Relaxed structures from a DFT study of SiOC(CH3)(CHC(CH3)(O)) adsorbed on Mo(110)

They can include metastable forms and reference structures, such as a clean host or a free molecule. Learned potentials proposed many of the starting structures, and made any amorphous part.

A slab (C5H7Mo64O2Si), relaxed in rev-vdW-DF2 with the first 32 atoms held:
79
Lattice="10.9074 0 0 -3.6358 10.2836 0 0 0 25" pbc="T T F"
Mo 0 0 6
Mo 2.727 0 6
Mo 5.454 0 6
Mo 8.181 0 6
Mo -0.909 2.571 6
Mo 1.818 2.571 6
Mo 4.545 2.571 6
Mo 7.272 2.571 6
Mo -1.818 5.142 6
Mo 0.909 5.142 6
Mo 3.636 5.142 6
Mo 6.363 5.142 6
Mo -2.727 7.713 6
Mo 0 7.713 6
Mo 2.727 7.713 6
Mo 5.454 7.713 6
Mo 0.909 1.285 8.226
Mo 3.636 1.285 8.226
Mo 6.363 1.285 8.226
Mo 9.089 1.285 8.226
Mo 0 3.856 8.226
Mo 2.727 3.856 8.226
Mo 5.454 3.856 8.226
Mo 8.181 3.856 8.226
Mo -0.909 6.427 8.226
Mo 1.818 6.427 8.226
Mo 4.545 6.427 8.226
Mo 7.272 6.427 8.226
Mo -1.818 8.998 8.226
Mo 0.909 8.998 8.226
Mo 3.636 8.998 8.226
Mo 6.363 8.998 8.226
Mo 9.996 2.568 10.441
Mo 6.375 5.115 10.438
Mo 0.916 5.165 10.438
Mo 4.535 10.258 10.427
Mo 2.734 0.015 10.46
Mo 5.46 0.002 10.454
Mo 1.822 2.573 10.457
Mo 4.547 2.57 10.461
Mo 7.269 2.56 10.472
Mo 3.646 5.141 10.461
Mo 9.084 5.129 10.454
Mo -2.708 7.718 10.511
Mo -0.006 7.745 10.494
Mo 2.726 7.715 10.474
Mo 5.473 7.69 10.481
Mo 7.272 10.276 10.471
Mo 9.045 1.205 12.596
Mo 3.623 1.306 12.579
Mo 6.329 1.254 12.6
Mo 2.772 3.849 12.617
Mo 0.057 3.922 12.599
Mo 5.469 3.851 12.593
Mo 1.912 6.377 12.597
Mo 4.553 6.42 12.615
Mo 3.606 8.983 12.595
Mo 6.334 9.039 12.635
Mo 0.927 1.325 12.652
Mo 8.171 3.824 12.652
Mo -0.86 6.358 12.679
Mo 7.303 6.371 12.698
Mo 0.924 8.945 12.679
Mo -1.883 9.123 12.733
O -0.536 8.308 14.14
O 7.608 8.654 14.264
Si 9.999 2.567 14.385
C -0.758 7.05 14.743
C 7.517 7.316 14.716
C -2.133 6.59 14.803
H 8.693 5.647 15.355
H 1.279 6.822 15.401
H 5.539 7.566 15.543
C 0.253 6.665 15.78
C 6.513 7.141 15.83
H 0.144 5.604 16.042
H 6.373 6.074 16.053
H 0.128 7.277 16.692
H 6.862 7.652 16.746

A slab (C5H7Mo64O2Si), relaxed in rev-vdW-DF2 with the first 32 atoms held:
79
Lattice="10.9074 0 0 -3.6358 10.2836 0 0 0 25" pbc="T T F"
Mo 0 0 6
Mo 2.727 0 6
Mo 5.454 0 6
Mo 8.181 0 6
Mo -0.909 2.571 6
Mo 1.818 2.571 6
Mo 4.545 2.571 6
Mo 7.272 2.571 6
Mo -1.818 5.142 6
Mo 0.909 5.142 6
Mo 3.636 5.142 6
Mo 6.363 5.142 6
Mo -2.727 7.713 6
Mo 0 7.713 6
Mo 2.727 7.713 6
Mo 5.454 7.713 6
Mo 0.909 1.285 8.226
Mo 3.636 1.285 8.226
Mo 6.363 1.285 8.226
Mo 9.089 1.285 8.226
Mo 0 3.856 8.226
Mo 2.727 3.856 8.226
Mo 5.454 3.856 8.226
Mo 8.181 3.856 8.226
Mo -0.909 6.427 8.226
Mo 1.818 6.427 8.226
Mo 4.545 6.427 8.226
Mo 7.272 6.427 8.226
Mo -1.818 8.998 8.226
Mo 0.909 8.998 8.226
Mo 3.636 8.998 8.226
Mo 6.363 8.998 8.226
Mo 4.519 2.562 10.437
Mo 7.234 2.555 10.431
Mo 2.75 7.738 10.418
Mo 0.01 0.001 10.457
Mo 5.454 -0.001 10.464
Mo 1.811 2.579 10.465
Mo 9.969 2.57 10.465
Mo -1.818 5.146 10.502
Mo 0.905 5.134 10.467
Mo 3.652 5.148 10.475
Mo 6.369 5.129 10.496
Mo -2.702 7.716 10.458
Mo 0.014 7.725 10.457
Mo 5.478 7.704 10.483
Mo -0.908 10.282 10.461
Mo 4.56 10.28 10.461
Mo 9.103 1.242 12.598
Mo 0.912 1.289 12.6
Mo 3.642 1.292 12.592
Mo 6.369 1.278 12.561
Mo -0.903 6.481 12.645
Mo 1.901 6.512 12.582
Mo 4.494 6.489 12.642
Mo -1.799 8.986 12.602
Mo 0.91 9.032 12.608
Mo 3.668 8.987 12.597
Mo 6.381 9.019 12.613
Mo 2.712 3.796 12.657
Mo 5.468 3.845 12.655
Mo 8.19 3.776 12.71
Mo 0.033 3.862 12.657
Mo 7.327 6.477 12.696
O 5.8 5.495 14.067
O -0.524 5.101 14.397
C 8.024 5.03 14.53
C 6.663 4.453 14.572
Si 1.454 5.105 14.582
C 9.248 4.24 14.689
H 8.082 6.122 14.816
H 5.03 3.494 15.612
H -0.438 2.79 15.701
C 6.08 3.775 15.79
C 9.524 3.332 15.856
H 8.729 2.584 15.962
H 6.634 2.857 16.023
H 6.122 4.451 16.663
H -1.31 3.91 16.796

A slab (C5H7Mo64O2Si), relaxed in rev-vdW-DF2 with the first 32 atoms held:
79
Lattice="10.9074 0 0 -3.6358 10.2836 0 0 0 25" pbc="T T F"
Mo 0 0 6
Mo 2.727 0 6
Mo 5.454 0 6
Mo 8.181 0 6
Mo -0.909 2.571 6
Mo 1.818 2.571 6
Mo 4.545 2.571 6
Mo 7.272 2.571 6
Mo -1.818 5.142 6
Mo 0.909 5.142 6
Mo 3.636 5.142 6
Mo 6.363 5.142 6
Mo -2.727 7.713 6
Mo 0 7.713 6
Mo 2.727 7.713 6
Mo 5.454 7.713 6
Mo 0.909 1.285 8.226
Mo 3.636 1.285 8.226
Mo 6.363 1.285 8.226
Mo 9.089 1.285 8.226
Mo 0 3.856 8.226
Mo 2.727 3.856 8.226
Mo 5.454 3.856 8.226
Mo 8.181 3.856 8.226
Mo -0.909 6.427 8.226
Mo 1.818 6.427 8.226
Mo 4.545 6.427 8.226
Mo 7.272 6.427 8.226
Mo -1.818 8.998 8.226
Mo 0.909 8.998 8.226
Mo 3.636 8.998 8.226
Mo 6.363 8.998 8.226
Mo 3.638 5.181 10.444
Mo 8.187 7.674 10.437
Mo 2.727 7.753 10.438
Mo 2.721 0.005 10.454
Mo 5.441 0.012 10.475
Mo 8.185 0.002 10.458
Mo 1.824 2.576 10.49
Mo 4.538 2.608 10.451
Mo 7.271 2.571 10.457
Mo 9.996 2.551 10.455
Mo -1.809 5.136 10.473
Mo 6.374 5.141 10.462
Mo 0.925 5.15 10.49
Mo 0.01 7.702 10.485
Mo 5.458 7.713 10.471
Mo 7.274 10.261 10.456
Mo 6.412 1.284 12.607
Mo 9.073 1.267 12.597
Mo 3.7 1.375 12.628
Mo -0.089 3.79 12.592
Mo 5.471 3.864 12.587
Mo 8.142 3.85 12.622
Mo 1.868 6.445 12.636
Mo 4.555 6.416 12.58
Mo 7.31 6.394 12.6
Mo -1.838 8.904 12.595
Mo 3.647 9.002 12.594
Mo 6.323 8.988 12.602
Mo 0.933 9.082 12.636
Mo 0.89 1.257 12.65
Mo -0.918 6.399 12.699
Mo 2.665 3.819 12.766
O 0.553 6.139 14.279
Si 2.527 0.027 14.428
C 1.319 3.872 14.538
H 0.227 3.587 14.696
C 1.6 5.306 14.681
O 1.533 1.523 14.815
C 2.271 2.777 14.805
H 2.383 7.007 15.725
C 2.355 5.915 15.843
H 3.873 1.905 15.942
H 3.947 3.662 15.865
H 3.389 5.559 15.9
C 3.257 2.816 15.951
H 1.845 5.676 16.794
H 2.727 2.874 16.92

A slab (C5H7Mo64O2Si), relaxed in rev-vdW-DF2 with the first 32 atoms held:
79
Lattice="10.9074 0 0 -3.6358 10.2836 0 0 0 25" pbc="T T F"
Mo 0 0 6
Mo 2.727 0 6
Mo 5.454 0 6
Mo 8.181 0 6
Mo -0.909 2.571 6
Mo 1.818 2.571 6
Mo 4.545 2.571 6
Mo 7.272 2.571 6
Mo -1.818 5.142 6
Mo 0.909 5.142 6
Mo 3.636 5.142 6
Mo 6.363 5.142 6
Mo -2.727 7.713 6
Mo 0 7.713 6
Mo 2.727 7.713 6
Mo 5.454 7.713 6
Mo 0.909 1.285 8.226
Mo 3.636 1.285 8.226
Mo 6.363 1.285 8.226
Mo 9.089 1.285 8.226
Mo 0 3.856 8.226
Mo 2.727 3.856 8.226
Mo 5.454 3.856 8.226
Mo 8.181 3.856 8.226
Mo -0.909 6.427 8.226
Mo 1.818 6.427 8.226
Mo 4.545 6.427 8.226
Mo 7.272 6.427 8.226
Mo -1.818 8.998 8.226
Mo 0.909 8.998 8.226
Mo 3.636 8.998 8.226
Mo 6.363 8.998 8.226
Mo 9.997 2.565 10.438
Mo 6.375 5.117 10.441
Mo 9.076 5.122 10.446
Mo 0.92 5.165 10.434
Mo 4.534 10.257 10.426
Mo 2.737 0.014 10.457
Mo 5.462 0.007 10.455
Mo 1.823 2.574 10.454
Mo 4.547 2.575 10.461
Mo 7.269 2.559 10.472
Mo 3.644 5.145 10.466
Mo -2.712 7.712 10.508
Mo -0.008 7.744 10.502
Mo 2.722 7.718 10.476
Mo 5.476 7.689 10.485
Mo -3.63 10.272 10.471
Mo 9.047 1.202 12.592
Mo 0.936 1.32 12.647
Mo 3.63 1.322 12.578
Mo 6.333 1.258 12.598
Mo 8.168 3.832 12.646
Mo 0.054 3.914 12.592
Mo 2.763 3.861 12.611
Mo 5.474 3.861 12.595
Mo -0.859 6.345 12.642
Mo 1.885 6.391 12.617
Mo 4.547 6.423 12.611
Mo 3.611 8.985 12.593
Mo 6.332 9.034 12.628
Mo 7.32 6.378 12.727
Mo 0.91 8.96 12.684
Mo -1.839 9.137 12.742
O 7.629 8.632 14.224
O -0.507 8.523 14.268
Si 9.998 2.562 14.379
C -0.661 7.185 14.691
C 7.6 7.306 14.727
C -2.008 6.65 14.795
H 8.876 5.702 15.344
H 1.401 6.953 15.312
H 5.643 7.516 15.607
C 0.381 6.751 15.69
H 0.296 5.677 15.899
C 6.638 7.129 15.875
H 6.54 6.064 16.128
H 0.258 7.315 16.633
H 7 7.672 16.767

A slab (C5H7Mo64O2Si), relaxed in rev-vdW-DF2 with the first 32 atoms held:
79
Lattice="10.9074 0 0 -3.6358 10.2836 0 0 0 25" pbc="T T F"
Mo 0 0 6
Mo 2.727 0 6
Mo 5.454 0 6
Mo 8.181 0 6
Mo -0.909 2.571 6
Mo 1.818 2.571 6
Mo 4.545 2.571 6
Mo 7.272 2.571 6
Mo -1.818 5.142 6
Mo 0.909 5.142 6
Mo 3.636 5.142 6
Mo 6.363 5.142 6
Mo -2.727 7.713 6
Mo 0 7.713 6
Mo 2.727 7.713 6
Mo 5.454 7.713 6
Mo 0.909 1.285 8.226
Mo 3.636 1.285 8.226
Mo 6.363 1.285 8.226
Mo 9.089 1.285 8.226
Mo 0 3.856 8.226
Mo 2.727 3.856 8.226
Mo 5.454 3.856 8.226
Mo 8.181 3.856 8.226
Mo -0.909 6.427 8.226
Mo 1.818 6.427 8.226
Mo 4.545 6.427 8.226
Mo 7.272 6.427 8.226
Mo -1.818 8.998 8.226
Mo 0.909 8.998 8.226
Mo 3.636 8.998 8.226
Mo 6.363 8.998 8.226
Mo 3.639 5.132 10.448
Mo 5.457 7.733 10.449
Mo -0.916 10.265 10.443
Mo 0.021 0.024 10.452
Mo 5.455 0.007 10.48
Mo 8.188 0.015 10.453
Mo 4.533 2.549 10.454
Mo 1.809 2.558 10.469
Mo 7.256 2.58 10.469
Mo 9.991 2.574 10.465
Mo 0.902 5.148 10.457
Mo 9.08 5.143 10.462
Mo 6.354 5.173 10.465
Mo -2.724 7.709 10.479
Mo 0.005 7.712 10.462
Mo 2.739 7.707 10.478
Mo 0.941 1.279 12.583
Mo 9.056 1.304 12.605
Mo 5.46 3.832 12.629
Mo -0.025 3.876 12.612
Mo 2.631 3.887 12.583
Mo 8.197 3.868 12.612
Mo -0.885 6.431 12.611
Mo 7.312 6.429 12.61
Mo 1.806 6.468 12.643
Mo -1.776 9.016 12.616
Mo 0.908 8.992 12.607
Mo 6.415 8.999 12.61
Mo 6.432 1.243 12.661
Mo 3.634 1.301 12.667
Mo 4.508 6.421 12.704
Mo 3.584 9.024 12.682
O 5.032 2.079 14.148
C 3.975 4.169 14.454
H 3.019 3.555 14.606
Si 5.142 8.145 14.558
C 5.165 3.375 14.726
C 3.761 5.622 14.727
O 4.996 6.315 14.846
H 1.783 5.501 15.599
H 7.012 2.937 15.72
H 2.543 7.11 15.73
C 2.735 6.028 15.76
C 6.069 3.471 15.911
H 6.295 4.525 16.12
H 5.588 3.028 16.802
H 3.109 5.764 16.767
